Relaxed structures: Si0.09375Ge0.90625/GaAs0.75Sb0.25 on GaAs(110)

Each layer is strained to the substrate's lattice, and an alloy is one quasirandom cell.

A superlattice of the two layers (As24Ga32Ge58Sb8Si6), relaxed in r2SCAN:
128
Lattice="7.9917 0 0 0 11.302 0 0 0 32.4057" pbc="T T T"
Ge 1.97 4.24 0.989
Ge 6.021 4.237 1.028
Ge 1.943 9.994 1.016
Ge 6.049 9.985 0.981
Si 0.006 0.103 1.051
Ge 3.995 5.606 1.092
Ge 0.001 5.658 1.121
Ge 3.993 11.293 1.142
Ge 3.999 1.503 3.041
Si 7.99 1.48 2.98
Ge 1.964 2.864 3.015
Ge 6.029 2.872 3.042
Ge 0 7.14 3.046
Ge 3.997 7.139 2.998
Ge 1.987 8.546 2.989
Ge 6.006 8.558 2.983
Ge 0.006 0.084 4.954
Ge 3.989 0.072 5.014
Ge 1.993 4.276 5.029
Ge 5.999 4.304 5.019
Ge 0.006 5.709 5.023
Ge 3.991 5.715 5
Ge 1.996 9.957 4.987
Ge 5.995 9.969 4.99
Ge 0.029 1.48 6.995
Ge 3.966 1.505 6.996
Si 1.993 2.886 6.997
Ge 5.998 2.882 7.002
Ge 0.001 7.137 6.998
Ge 3.995 7.144 6.993
Ge 1.989 8.558 6.996
Ge 6.003 8.559 6.993
Si 0.005 0.096 8.981
Ge 3.99 0.07 8.973
Ge 1.993 4.275 8.963
Ge 5.999 4.298 8.988
Ge 0.004 5.709 8.975
Ge 3.991 5.703 8.971
Ge 1.964 9.991 8.985
Ge 6.027 9.997 8.981
Si 0.002 1.454 10.92
Ge 3.994 1.478 10.96
Ge 1.965 2.857 10.972
Ge 6.027 2.854 10.965
Ge 0.005 7.127 10.963
Ge 3.99 7.135 10.95
Ge 1.992 8.551 10.968
Ge 5.999 8.551 10.973
Ge 0.005 0.104 12.914
Ge 6.001 4.303 12.942
Ge 3.99 5.703 12.933
Ge 3.989 0.081 12.956
Ge 1.989 4.274 12.989
Ge 0.005 5.713 12.951
Ge 1.992 9.97 12.962
Ge 5.998 9.982 12.971
Ge 5.991 2.846 14.903
Si 1.997 2.853 14.941
Ge 1.995 8.475 14.908
Ge 5.995 8.492 14.922
Ge 0.03 1.463 14.961
Ge 3.962 1.465 14.966
Ge 4 7.073 14.957
Ge 7.986 7.076 14.967
As 2 4.17 16.941
Ga 0.001 5.613 16.901
Ga 3.994 5.627 16.912
As 2 9.836 16.944
Ga 0.009 11.259 16.891
Ga 3.984 11.264 16.876
As 5.991 4.185 16.952
As 5.989 9.842 16.975
As 0.017 1.287 18.946
As 3.976 1.291 18.911
Ga 5.995 2.638 18.852
Ga 1.993 2.718 18.943
As 0.021 7.007 18.912
As 3.974 7.002 18.949
Ga 1.991 8.429 18.954
Ga 5.999 8.39 18.979
Ga 0.089 5.624 20.887
Ga 3.9 5.588 20.923
Ga 3.999 11.203 20.901
As 1.975 4.123 20.962
Sb 6.009 4.123 20.964
As 1.982 9.846 20.976
As 6.011 9.838 20.976
Ga 7.99 11.277 21.015
As 0.021 1.308 23.114
Sb 3.99 1.305 23.089
Ga 1.917 2.835 23.077
Sb 0.016 6.998 23.084
Sb 3.979 6.996 23.096
Ga 1.998 8.604 23.09
Ga 5.993 8.575 23.075
Ga 6.093 2.774 23.177
As 1.981 4.127 25.179
As 6.012 4.132 25.198
Ga 0.006 5.543 25.247
Ga 3.991 5.516 25.238
As 1.982 9.83 25.187
As 6.01 9.827 25.182
Ga 0.013 11.246 25.179
Ga 3.984 11.172 25.245
Ga 5.997 2.651 27.125
As 0.014 1.306 27.209
As 3.98 1.309 27.19
Ga 1.992 2.723 27.187
As 0.015 7.004 27.188
As 3.98 6.995 27.195
Ga 1.986 8.412 27.177
Ga 6.004 8.389 27.189
As 1.979 4.119 29.207
Sb 6.005 4.119 29.244
Ga 0.09 5.61 29.16
Ga 3.9 5.594 29.192
As 1.987 9.826 29.2
As 6.006 9.824 29.192
Ga 3.997 11.19 29.162
Ga 0 11.247 29.256
Sb 3.985 1.352 31.328
Sb 0.021 7.061 31.319
Sb 3.974 7.074 31.333
Ga 6.001 8.658 31.344
As 0.023 1.318 31.368
Ga 1.904 2.895 31.355
Ga 1.99 8.701 31.378
Ga 6.101 2.81 31.482
